Relaxed surfaces of TiN (Fm-3m)

Miller indices refer to the conventional cell with roughly a = 4.2 Å. A slab's termination, or an adsorbate's site, needn't be the most stable one. Unless it was free, the lattice is the bulk crystal's, which may come from another functional.

A (100) slab with N added as an adsorbate (26 N and 25 Ti atoms), relaxed in r2SCAN with the first 30 atoms held:
51
Lattice="2.9928 5.9855 0 -5.9855 2.9928 0 0 0 23.1648" pbc="T T F"
N -1.496 1.496 6.045
N -4.489 4.489 6.045
N -1.496 4.489 6.045
N 1.496 4.489 6.045
N -1.496 7.482 6.045
Ti 0 0 6.214
Ti -2.993 2.993 6.214
Ti 0 2.993 6.214
Ti -2.993 5.986 6.214
Ti 0 5.986 6.214
N 0 0 8.217
Ti -1.496 1.496 8.21
N -2.993 2.993 8.217
N 0 2.993 8.217
Ti -4.489 4.489 8.21
Ti -1.496 4.489 8.21
Ti 1.496 4.489 8.21
N -2.993 5.986 8.217
N 0 5.986 8.217
Ti -1.496 7.482 8.21
Ti 0 0 10.332
N -1.496 1.496 10.332
Ti -2.993 2.993 10.332
Ti 0 2.993 10.332
N -4.489 4.489 10.332
N -1.496 4.489 10.332
N 1.496 4.489 10.332
Ti -2.993 5.986 10.332
Ti 0 5.986 10.332
N -1.496 7.482 10.332
N -2.992 2.992 12.439
N 0.006 2.988 12.436
Ti -1.492 4.476 12.44
Ti 1.485 4.509 12.441
N -2.993 5.989 12.442
N -0.003 0.001 12.462
Ti -1.509 1.496 12.454
Ti -4.484 4.469 12.452
N -0.002 5.985 12.461
Ti -1.479 7.478 12.451
Ti 0.053 3.046 14.426
Ti -3.05 3.07 14.441
Ti -2.967 5.996 14.434
N 1.52 4.39 14.55
Ti 2.947 5.946 14.548
Ti 0.024 5.973 14.548
N -4.508 4.498 14.604
N -1.489 4.515 14.606
N -1.493 7.505 14.605
N -1.507 1.608 14.65
N 1.49 6.691 15.715

A (100) slab with N added as an adsorbate (26 N and 25 Ti atoms), relaxed in r2SCAN with the first 30 atoms held:
51
Lattice="2.9928 5.9855 0 -5.9855 2.9928 0 0 0 23.1648" pbc="T T F"
N -1.496 1.496 6.045
N -4.489 4.489 6.045
N -1.496 4.489 6.045
N 1.496 4.489 6.045
N -1.496 7.482 6.045
Ti 0 0 6.214
Ti -2.993 2.993 6.214
Ti 0 2.993 6.214
Ti -2.993 5.986 6.214
Ti 0 5.986 6.214
N 0 0 8.217
Ti -1.496 1.496 8.21
N -2.993 2.993 8.217
N 0 2.993 8.217
Ti -4.489 4.489 8.21
Ti -1.496 4.489 8.21
Ti 1.496 4.489 8.21
N -2.993 5.986 8.217
N 0 5.986 8.217
Ti -1.496 7.482 8.21
Ti 0 0 10.332
N -1.496 1.496 10.332
Ti -2.993 2.993 10.332
Ti 0 2.993 10.332
N -4.489 4.489 10.332
N -1.496 4.489 10.332
N 1.496 4.489 10.332
Ti -2.993 5.986 10.332
Ti 0 5.986 10.332
N -1.496 7.482 10.332
Ti -1.465 1.496 12.441
Ti -1.527 4.49 12.441
Ti 1.496 4.458 12.441
Ti -1.496 7.513 12.441
N -2.98 2.984 12.462
N -0.013 3.001 12.462
Ti -4.489 4.489 12.462
N -2.984 5.998 12.462
N 0 5.986 12.456
N 2.984 5.973 12.462
N -4.489 4.489 14.36
Ti -2.957 2.925 14.502
Ti -0.036 3.06 14.502
Ti 2.925 5.949 14.502
Ti -2.925 6.022 14.502
Ti 0 5.986 14.453
N -1.495 1.498 14.619
N -1.498 4.487 14.619
N 1.498 4.488 14.619
N -1.498 7.483 14.619
N -4.489 4.489 15.68

A (100) slab (25 N and 25 Ti atoms), relaxed in HSE06+D4 with the first 30 atoms held:
50
Lattice="2.9928 5.9855 0 -5.9855 2.9928 0 0 0 23.1648" pbc="T T F"
N -1.496 1.496 6.045
N -4.489 4.489 6.045
N -1.496 4.489 6.045
N 1.496 4.489 6.045
N -1.496 7.482 6.045
Ti 0 0 6.214
Ti -2.993 2.993 6.214
Ti 0 2.993 6.214
Ti -2.993 5.986 6.214
Ti 0 5.986 6.214
N 0 0 8.217
Ti -1.496 1.496 8.21
N -2.993 2.993 8.217
N 0 2.993 8.217
Ti -4.489 4.489 8.21
Ti -1.496 4.489 8.21
Ti 1.496 4.489 8.21
N -2.993 5.986 8.217
N 0 5.986 8.217
Ti -1.496 7.482 8.21
Ti 0 0 10.332
N -1.496 1.496 10.332
Ti -2.993 2.993 10.332
Ti 0 2.993 10.332
N -4.489 4.489 10.332
N -1.496 4.489 10.332
N 1.496 4.489 10.332
Ti -2.993 5.986 10.332
Ti 0 5.986 10.332
N -1.496 7.482 10.332
N 0 0 12.405
Ti -1.496 1.496 12.427
N -2.993 2.993 12.405
N 0 2.993 12.405
Ti -4.489 4.489 12.427
Ti -1.496 4.489 12.427
Ti 1.496 4.489 12.427
N -2.993 5.986 12.405
N 0 5.986 12.405
Ti -1.496 7.482 12.427
Ti 0 0 14.387
Ti -2.993 2.993 14.387
Ti 0 2.993 14.387
Ti -2.993 5.986 14.387
Ti 0 5.986 14.387
N -1.496 1.496 14.561
N -4.489 4.489 14.561
N -1.496 4.489 14.561
N 1.496 4.489 14.561
N -1.496 7.482 14.561

A (100) slab with N added as an adsorbate (26 N and 25 Ti atoms), relaxed in HSE06+D4 with the first 30 atoms held:
51
Lattice="2.9928 5.9855 0 -5.9855 2.9928 0 0 0 23.1648" pbc="T T F"
N -1.496 1.496 6.045
N -4.489 4.489 6.045
N -1.496 4.489 6.045
N 1.496 4.489 6.045
N -1.496 7.482 6.045
Ti 0 0 6.214
Ti -2.993 2.993 6.214
Ti 0 2.993 6.214
Ti -2.993 5.986 6.214
Ti 0 5.986 6.214
N 0 0 8.217
Ti -1.496 1.496 8.21
N -2.993 2.993 8.217
N 0 2.993 8.217
Ti -4.489 4.489 8.21
Ti -1.496 4.489 8.21
Ti 1.496 4.489 8.21
N -2.993 5.986 8.217
N 0 5.986 8.217
Ti -1.496 7.482 8.21
Ti 0 0 10.332
N -1.496 1.496 10.332
Ti -2.993 2.993 10.332
Ti 0 2.993 10.332
N -4.489 4.489 10.332
N -1.496 4.489 10.332
N 1.496 4.489 10.332
Ti -2.993 5.986 10.332
Ti 0 5.986 10.332
N -1.496 7.482 10.332
Ti -1.512 1.516 12.428
N -2.994 2.988 12.394
N 0.01 2.985 12.393
Ti -4.468 4.46 12.426
Ti -1.499 4.467 12.409
Ti 1.46 4.509 12.414
N -2.997 5.989 12.404
N -0.003 5.983 12.422
N 2.988 5.986 12.428
Ti -1.464 7.465 12.423
Ti 0.052 3.039 14.363
Ti -3.065 3.066 14.377
Ti -2.958 6.01 14.371
N 1.525 4.372 14.504
N -4.514 4.494 14.542
N -1.491 4.519 14.54
Ti 2.927 5.939 14.486
Ti 0.041 5.961 14.484
N -1.501 7.506 14.549
N -1.507 1.61 14.598
N 1.489 6.669 15.635
